Relaxed point defects in HgO (Pnma)

Each is one defect in a periodic cell, named by the atoms that it adds and removes. Nearby atoms may have rearranged, and its site needn't be the most stable one. Unless it was free, the lattice is the bulk crystal's, which may come from another functional.

One interstitial Hg atom (81 Hg and 80 O atoms, charge +2), relaxed in r2SCAN+rVV10:
161
Lattice="0 0 14.0748 6.6431 -10.9655 7.0374 13.2861 5.4828 7.0374" pbc="T T T"
Hg 2.534 -1.382 2.634
O 0.877 -1.364 3.859
Hg 4.058 -4.118 4.426
Hg 4.027 1.365 4.439
Hg 7.303 1.09 4.511
O 4.177 -1.375 4.922
O 4.203 -6.835 5.007
O 9.066 0.999 5.59
Hg 5.87 -6.843 6.21
Hg 2.514 -1.354 6.15
Hg 5.772 -1.405 6.21
Hg 9.076 -1.535 6.326
O 5.72 -4.107 6.72
O 5.757 1.436 6.735
O 7.535 -6.866 7.427
O 0.876 -1.327 7.396
O 7.392 -1.365 7.483
Hg 7.442 -9.596 7.942
Hg 10.711 1.339 7.864
Hg 7.381 -4.153 7.953
Hg 10.716 -4.199 7.983
Hg 4.073 -4.091 7.959
Hg 4.111 1.395 7.968
Hg 7.421 1.375 7.953
O 10.843 4.091 8.436
O 4.23 -6.816 8.496
O 10.874 -1.422 8.483
O 4.234 -1.346 8.48
O 9.094 1.349 9.145
O 9.101 -9.607 9.155
O 9.039 -4.149 9.176
Hg 9.222 -6.891 9.724
Hg 5.895 -6.832 9.712
Hg 9.204 -1.385 9.711
Hg 12.51 -1.35 9.746
Hg 2.553 -1.307 9.672
Hg 5.881 -1.347 9.731
Hg 12.5 4.109 9.669
Hg 12.552 -6.891 9.787
O 5.774 -4.093 10.21
O 12.369 -4.114 10.222
O 12.365 1.37 10.179
O 5.758 1.372 10.279
O 7.559 -6.852 10.935
O 14.28 -6.763 10.92
O 7.559 -1.358 10.948
O 0.866 -1.306 10.867
O 14.191 -1.346 10.948
Hg 7.369 -9.588 11.437
Hg 4.12 -4.077 11.43
Hg 10.73 1.377 11.436
Hg 14.034 1.398 11.404
Hg 7.423 -4.096 11.455
Hg 10.72 -4.114 11.46
Hg 14.016 -4.039 11.464
Hg 4.096 1.382 11.492
Hg 7.422 1.363 11.509
O 4.263 -6.818 11.948
O 10.85 -1.364 11.939
O 10.886 4.141 11.917
O 10.861 -6.859 11.994
O 4.269 -1.34 12.004
O 9.007 -9.575 12.693
O 9.066 -4.099 12.696
O 15.679 -4.02 12.689
O 9.099 1.38 12.712
O 15.666 1.39 12.667
Hg 5.904 -6.806 13.204
Hg 9.192 -6.847 13.218
Hg 2.595 -1.356 13.205
Hg 9.2 -1.349 13.193
Hg 12.494 -1.335 13.175
Hg 12.522 4.16 13.172
Hg 12.482 -6.854 13.258
Hg 5.911 -1.332 13.251
Hg 15.812 -1.307 13.253
Hg 15.772 -6.528 13.38
O 5.819 -9.513 13.702
O 12.407 -4.068 13.744
O 12.396 1.446 13.717
O 5.73 -4.078 13.751
O 19.043 -4.144 13.778
O 5.858 1.401 13.85
O 0.932 -1.436 14.415
O 14.126 -1.288 14.44
O 7.55 -6.816 14.46
O 14.106 -6.784 14.539
O 7.583 -1.315 14.475
Hg 10.733 -4.182 14.948
Hg 14.064 1.419 14.943
Hg 7.459 -9.538 14.959
Hg 4.059 -4.097 14.959
Hg 7.4 -4.119 14.962
Hg 14.059 -4.08 14.982
Hg 17.399 -4.063 15.02
Hg 4.154 1.357 15.01
Hg 10.806 1.399 14.999
Hg 7.51 1.4 15.095
O 10.879 4.306 15.389
O 4.235 -6.816 15.532
O 10.884 -1.459 15.45
O 4.211 -1.392 15.5
O 10.892 -6.842 15.553
O 9.086 -9.578 16.225
O 9.065 -4.144 16.176
O 15.709 -4.09 16.212
O 15.684 1.391 16.211
O 9.214 1.325 16.31
Hg 12.619 -1.651 16.56
Hg 12.516 4.302 16.647
Hg 15.854 -6.886 16.747
Hg 5.898 -6.82 16.747
Hg 5.865 -1.452 16.721
Hg 9.197 -1.498 16.659
Hg 9.215 -6.853 16.759
Hg 12.538 -6.887 16.796
Hg 15.861 -1.343 16.765
O 18.996 -4.108 17.239
O 12.388 -4.181 17.295
O 5.716 -4.135 17.282
O 5.703 1.339 17.318
O 12.257 1.675 17.396
O 7.563 -1.462 17.914
O 14.162 -1.451 17.926
O 14.22 -6.884 18.006
O 7.559 -6.847 17.981
Hg 9.956 2.493 18.273
Hg 14.082 1.602 18.438
Hg 7.41 -9.543 18.513
Hg 10.716 -4.24 18.504
Hg 14.063 -4.171 18.515
Hg 7.386 -4.147 18.503
Hg 17.361 -4.107 18.491
Hg 11.394 0.12 18.462
O 10.895 -6.858 19.115
O 10.809 4.376 19.148
O 10.875 -1.699 19.327
O 9.066 -9.582 19.741
O 9.049 -4.133 19.726
O 15.713 -4.111 19.744
O 15.72 1.382 19.656
Hg 15.872 -6.874 20.192
Hg 15.913 -1.341 20.233
Hg 9.202 -6.881 20.298
Hg 12.558 -6.895 20.333
Hg 12.533 4.171 20.289
Hg 12.613 -1.646 20.532
O 12.341 1.278 20.68
O 12.383 -4.192 20.831
O 14.272 -6.896 21.506
O 14.359 -1.391 21.581
Hg 14.01 1.335 21.92
Hg 14.079 -4.133 22.019
Hg 17.441 -3.958 21.953
O 10.917 -6.903 22.614
O 15.766 -4.036 23.196
O 15.645 1.374 23.175
Hg 15.787 -6.486 23.575
Hg 15.849 -1.311 23.791
O 19.024 -4.058 24.33
Hg 17.362 -3.958 25.546

One O vacancy (80 Hg and 79 O atoms, charge +1, atomic moments summing to 0.8 μB), relaxed in r2SCAN+rVV10:
159
Lattice="0 0 14.0748 6.6431 -10.9655 7.0374 13.2861 5.4828 7.0374" pbc="T T T"
Hg 2.516 -1.365 2.669
O 0.867 -1.399 3.878
Hg 4.092 -4.121 4.418
Hg 4.078 1.372 4.405
Hg 7.408 1.374 4.391
O 4.216 -1.354 4.94
O 4.255 -6.847 4.963
O 9.06 1.367 5.621
Hg 5.898 -6.972 6.206
Hg 2.555 -1.384 6.168
Hg 5.873 -1.393 6.165
O 5.841 -9.597 6.75
O 5.755 -4.189 6.701
O 5.735 1.347 6.677
O 7.608 -7.076 7.399
O 0.903 -1.374 7.392
O 7.543 -1.444 7.383
Hg 7.735 -9.594 7.846
Hg 7.417 -4.153 7.909
Hg 4.092 -4.137 7.923
Hg 10.74 -4.127 7.926
Hg 4.093 1.367 7.922
Hg 7.408 1.355 7.896
Hg 10.737 1.379 7.922
O 4.217 -1.38 8.446
O 4.204 -6.848 8.453
O 10.858 -1.425 8.457
O 10.846 4.088 8.451
O 9.07 -4.238 9.13
O 9.06 1.338 9.127
Hg 9.158 -6.86 9.706
Hg 5.841 -6.837 9.694
Hg 2.546 -1.378 9.665
Hg 5.869 -1.38 9.676
Hg 9.193 -1.377 9.675
Hg 12.514 -1.39 9.684
Hg 12.484 4.082 9.695
O 12.372 -4.16 10.207
O 5.747 -4.116 10.221
O 12.386 1.346 10.224
O 5.77 1.37 10.201
O 7.509 -6.842 10.917
O 14.171 -6.846 10.882
O 0.901 -1.352 10.911
O 7.54 -1.382 10.896
O 14.186 -1.378 10.895
Hg 7.379 -9.6 11.411
Hg 4.087 -4.098 11.444
Hg 7.41 -4.098 11.446
Hg 14.042 -4.136 11.425
Hg 4.115 1.37 11.423
Hg 7.421 1.373 11.441
Hg 10.734 -4.111 11.455
Hg 14.048 1.345 11.453
Hg 10.733 1.36 11.451
O 4.253 -1.386 11.945
O 10.861 -6.883 11.978
O 4.228 -6.846 11.979
O 10.869 -1.384 11.981
O 10.872 4.121 11.975
O 9.033 -9.597 12.619
O 9.066 -4.112 12.67
O 15.693 -4.112 12.656
O 9.068 1.374 12.672
O 15.709 1.367 12.67
Hg 12.526 -6.852 13.198
Hg 15.862 -6.851 13.194
Hg 5.877 -6.837 13.213
Hg 9.202 -6.836 13.207
Hg 9.205 -1.362 13.206
Hg 12.524 -1.375 13.207
Hg 15.855 -1.377 13.197
Hg 2.586 -1.348 13.165
Hg 5.891 -1.337 13.194
Hg 12.517 4.098 13.215
O 12.411 -4.12 13.744
O 5.747 -4.077 13.751
O 5.643 1.385 13.79
O 12.365 1.373 13.753
O 14.2 -6.868 14.41
O 7.545 -6.831 14.429
O 7.546 -1.355 14.429
O 14.196 -1.365 14.417
O 0.965 -1.152 14.445
Hg 7.419 -9.591 14.933
Hg 14.098 -4.113 14.944
Hg 4.098 -4.087 14.965
Hg 7.422 -4.089 14.962
Hg 10.757 -4.104 14.972
Hg 17.458 -4.114 14.973
Hg 3.839 1.38 14.998
Hg 7.333 1.379 14.96
Hg 10.695 1.373 14.966
Hg 14.041 1.367 14.963
O 10.854 -6.86 15.482
O 4.216 -6.784 15.498
O 10.854 -1.365 15.497
O 4.163 -1.131 15.531
O 10.862 4.126 15.497
O 9.064 -9.592 16.172
O 9.079 -4.109 16.183
O 15.76 -4.112 16.162
O 2.429 -3.986 16.171
O 9.012 1.377 16.166
O 15.707 1.383 16.176
Hg 15.816 -6.852 16.702
Hg 5.867 -6.822 16.736
Hg 9.185 -6.843 16.703
Hg 12.505 -6.843 16.713
Hg 9.18 -1.361 16.705
Hg 12.504 -1.359 16.729
Hg 15.816 -1.373 16.704
Hg 5.851 -1.31 16.718
Hg 12.508 4.111 16.737
O 19.027 -4.124 17.217
O 5.732 -4.061 17.253
O 12.387 -4.101 17.251
O 5.722 1.375 17.254
O 12.382 1.385 17.257
O 7.54 -6.844 17.95
O 14.17 -6.847 17.938
O 7.523 -1.375 17.93
O 14.174 -1.354 17.946
Hg 7.383 -9.588 18.409
Hg 7.407 -4.1 18.466
Hg 10.734 -4.115 18.481
Hg 14.057 -4.102 18.464
Hg 17.374 -4.111 18.463
Hg 10.729 1.382 18.482
Hg 14.05 1.394 18.477
O 10.892 -6.836 18.979
O 10.867 -1.372 19.021
O 10.904 4.119 19.036
O 9.051 -9.609 19.626
O 9.061 -4.156 19.698
O 15.71 -4.095 19.69
O 15.705 1.423 19.706
Hg 9.227 -6.864 20.196
Hg 12.533 -6.875 20.227
Hg 15.846 -6.849 20.231
Hg 9.196 -1.387 20.23
Hg 12.52 -1.351 20.244
Hg 15.84 -1.357 20.224
Hg 12.545 4.232 20.281
O 19.048 -4.1 20.736
O 12.388 -4.12 20.784
O 12.401 1.434 20.782
O 14.192 -6.84 21.46
O 14.189 -1.312 21.459
Hg 14.065 -4.108 21.987
Hg 17.396 -4.1 21.975
Hg 14.063 1.406 21.99
O 10.804 -7.083 22.565
O 15.729 -4.082 23.198
Hg 12.496 -6.908 23.749
Hg 15.828 -6.849 23.736
Hg 15.836 -1.365 23.748
O 18.984 -4.084 24.249
Hg 17.354 -4.104 25.507

One Hg vacancy (79 Hg and 80 O atoms, charge -2), relaxed in r2SCAN+rVV10:
159
Lattice="0 0 14.0748 6.6431 -10.9655 7.0374 13.2861 5.4828 7.0374" pbc="T T T"
Hg 2.533 -1.233 2.595
O 0.891 -1.337 3.872
Hg 4.099 -4.125 4.42
Hg 4.103 1.367 4.38
Hg 7.481 1.376 4.439
O 4.248 -6.874 4.94
O 4.24 -1.371 4.932
O 9.131 1.397 5.671
Hg 2.553 -1.343 6.127
Hg 5.896 -7.015 6.218
Hg 5.885 -1.363 6.175
O 5.732 -4.063 6.678
O 5.802 1.39 6.706
O 7.561 -6.742 7.43
O 0.902 -1.367 7.364
O 7.56 -1.333 7.389
Hg 4.087 -4.114 7.914
Hg 7.398 -4.142 7.905
Hg 10.701 -4.15 7.935
Hg 4.114 1.372 7.882
Hg 7.453 1.387 7.943
Hg 10.763 1.392 7.932
O 4.219 -6.811 8.446
O 10.863 -1.369 8.432
O 10.875 4.089 8.442
O 4.23 -1.356 8.458
O 9.036 -4.084 9.163
O 9.105 1.385 9.175
O 9.238 -9.594 9.441
Hg 9.159 -7.003 9.623
Hg 5.874 -6.912 9.671
Hg 2.556 -1.359 9.668
Hg 5.883 -1.378 9.688
Hg 9.196 -1.385 9.655
Hg 12.506 -1.346 9.673
Hg 12.53 4.188 9.667
O 5.732 -4.086 10.211
O 12.333 -4.103 10.178
O 5.785 1.378 10.193
O 12.39 1.376 10.205
O 7.526 -6.864 10.908
O 14.161 -6.857 10.91
O 0.908 -1.394 10.902
O 7.556 -1.371 10.903
O 14.163 -1.34 10.903
Hg 7.436 -9.59 11.346
Hg 7.407 -4.146 11.419
Hg 10.703 -4.14 11.431
Hg 14.002 -4.106 11.393
Hg 4.121 1.365 11.412
Hg 7.433 1.368 11.434
Hg 10.747 1.38 11.445
Hg 14.068 1.409 11.409
Hg 4.093 -4.108 11.453
O 4.209 -6.842 11.99
O 10.893 -6.848 11.977
O 4.206 -1.358 11.975
O 10.869 -1.39 11.98
O 10.843 4.095 11.99
O 15.632 -4.102 12.624
O 9.044 -9.588 12.666
O 9.05 -4.138 12.664
O 9.078 1.362 12.668
O 15.704 1.388 12.659
Hg 5.87 -6.863 13.207
Hg 9.202 -6.892 13.17
Hg 12.545 -6.844 13.209
Hg 15.873 -6.804 13.189
Hg 5.858 -1.361 13.209
Hg 9.193 -1.38 13.184
Hg 12.526 -1.38 13.204
Hg 15.854 -1.393 13.177
Hg 2.55 -1.317 13.219
Hg 12.509 4.127 13.201
O 18.898 -4.103 13.43
O 5.64 1.36 13.714
O 12.355 1.369 13.748
O 5.738 -4.116 13.754
O 12.466 -4.106 13.784
O 7.551 -6.861 14.407
O 14.219 -6.84 14.423
O 7.541 -1.372 14.412
O 14.202 -1.358 14.411
O 0.932 -1.473 14.475
Hg 7.409 -9.596 14.937
Hg 7.428 -4.122 14.942
Hg 17.498 -4.102 14.897
Hg 7.32 1.363 14.938
Hg 14.041 1.38 14.942
Hg 4.089 -4.095 14.995
Hg 10.787 -4.116 14.974
Hg 14.166 -4.105 14.97
Hg 3.995 1.361 15.006
Hg 10.688 1.381 14.96
O 4.213 -6.889 15.51
O 10.873 -6.854 15.492
O 4.244 -1.428 15.482
O 10.86 -1.358 15.496
O 10.848 4.116 15.517
O 9.09 -9.591 16.131
O 8.998 1.373 16.144
O 9.092 -4.111 16.154
O 15.84 -4.104 16.187
O 15.699 1.379 16.166
Hg 5.866 -6.888 16.742
Hg 9.198 -6.87 16.704
Hg 12.526 -6.852 16.72
Hg 15.856 -6.826 16.705
Hg 5.871 -1.367 16.74
Hg 9.188 -1.367 16.709
Hg 12.512 -1.368 16.724
Hg 15.841 -1.381 16.704
Hg 12.508 4.144 16.742
O 18.989 -4.103 17.238
O 12.402 1.374 17.242
O 5.745 -4.142 17.257
O 12.376 -4.125 17.255
O 5.845 1.36 17.285
O 7.552 -6.844 17.941
O 14.2 -6.837 17.934
O 14.186 -1.396 17.932
O 7.548 -1.387 17.952
Hg 7.417 -9.597 18.542
Hg 7.409 -4.141 18.478
Hg 10.73 -4.126 18.496
Hg 14.05 -4.116 18.467
Hg 17.366 -4.108 18.491
Hg 10.782 1.416 18.509
Hg 14.07 1.393 18.464
O 10.833 -6.877 18.997
O 10.868 -1.373 18.995
O 10.907 4.146 19.02
O 9.127 -9.598 19.691
O 9.06 -4.09 19.707
O 15.693 -4.119 19.708
O 15.712 1.347 19.705
Hg 9.176 -6.916 20.247
Hg 12.48 -6.891 20.237
Hg 15.815 -6.861 20.238
Hg 9.203 -1.368 20.221
Hg 12.509 -1.367 20.242
Hg 15.828 -1.366 20.244
Hg 12.556 4.294 20.299
O 12.337 -4.133 20.748
O 12.392 1.331 20.744
O 18.995 -4.117 20.796
O 14.155 -6.868 21.454
O 14.173 -1.406 21.466
Hg 14.012 -4.127 21.959
Hg 17.348 -4.112 22.029
Hg 14.061 1.405 21.97
O 10.867 -6.816 22.5
O 15.649 -4.123 23.205
O 15.694 1.341 23.234
Hg 12.494 -6.889 23.759
Hg 15.817 -6.848 23.763
Hg 15.823 -1.366 23.756
O 19.077 -4.12 24.282
Hg 17.391 -4.105 25.539
